Relaxed crystal structures

YZrP2 (P4/mmm), relaxed in r2SCAN:
{"group": "P4/mmm", "cell": {"a": 3.872, "c": 5.452}, "sites": [["Y", "1a", 0, 0, 0], ["Zr", "1d", 0.5, 0.5, 0.5], ["P", "1b", 0, 0, 0.5], ["P", "1c", 0.5, 0.5, 0]]}

HeY8P8 (F-43m), no spin, relaxed in r2SCAN:
{"group": "F-43m", "cell": {"a": 11.433}, "sites": [["He", "4a", 0, 0, 0], ["Y", "16e", 0.1264, 0.1264, 0.1264], ["Y", "16e", 0.6255, 0.6255, 0.6255], ["P", "16e", 0.872, 0.872, 0.872], ["P", "16e", 0.3747, 0.3747, 0.3747]]}

ZrNiAsP (P4/nmm), relaxed in r2SCAN:
{"group": "P4/nmm", "origin": 2, "cell": {"a": 3.69, "c": 9.053}, "sites": [["Zr", "2c", 0.25, 0.25, 0.2771], ["Ni", "2a", 0.75, 0.25, 0], ["P", "2b", 0.75, 0.25, 0.5], ["As", "2c", 0.25, 0.25, 0.838]]}

ZrPdP2 (P4/nmm), relaxed in r2SCAN:
{"group": "P4/nmm", "origin": 2, "cell": {"a": 3.718, "c": 9.256}, "sites": [["Zr", "2c", 0.25, 0.25, 0.2809], ["Pd", "2a", 0.75, 0.25, 0], ["P", "2b", 0.75, 0.25, 0.5], ["P", "2c", 0.25, 0.25, 0.8194]]}

ScZrRuCu (P4/nmm), relaxed in r2SCAN:
{"group": "P4/nmm", "origin": 2, "cell": {"a": 4.586, "c": 6.495}, "sites": [["Sc", "2a", 0.75, 0.25, 0], ["Zr", "2b", 0.75, 0.25, 0.5], ["Ru", "2c", 0.25, 0.25, 0.2617], ["Cu", "2c", 0.25, 0.25, 0.7594]]}

ZrCuAs2 (P4/nmm), relaxed in r2SCAN:
{"group": "P4/nmm", "origin": 2, "cell": {"a": 3.774, "c": 9.508}, "sites": [["Zr", "2c", 0.25, 0.25, 0.2778], ["Cu", "2a", 0.75, 0.25, 0], ["As", "2b", 0.75, 0.25, 0.5], ["As", "2c", 0.25, 0.25, 0.8262]]}

ZrCuP2 (P4/nmm), relaxed in r2SCAN:
{"group": "P4/nmm", "origin": 2, "cell": {"a": 3.595, "c": 9.322}, "sites": [["Zr", "2c", 0.25, 0.25, 0.2828], ["Cu", "2a", 0.75, 0.25, 0], ["P", "2b", 0.75, 0.25, 0.5], ["P", "2c", 0.25, 0.25, 0.8286]]}

ZrNiSiTe (P4/nmm), relaxed in r2SCAN:
{"group": "P4/nmm", "origin": 2, "cell": {"a": 3.763, "c": 10.039}, "sites": [["Zr", "2c", 0.25, 0.25, 0.2916], ["Ni", "2a", 0.75, 0.25, 0], ["Si", "2b", 0.75, 0.25, 0.5], ["Te", "2c", 0.25, 0.25, 0.8307]]}

ScZrRhAg (P4/nmm), relaxed in r2SCAN:
{"group": "P4/nmm", "origin": 2, "cell": {"a": 4.703, "c": 6.766}, "sites": [["Sc", "2a", 0.75, 0.25, 0], ["Zr", "2b", 0.75, 0.25, 0.5], ["Rh", "2c", 0.25, 0.25, 0.2763], ["Ag", "2c", 0.25, 0.25, 0.767]]}
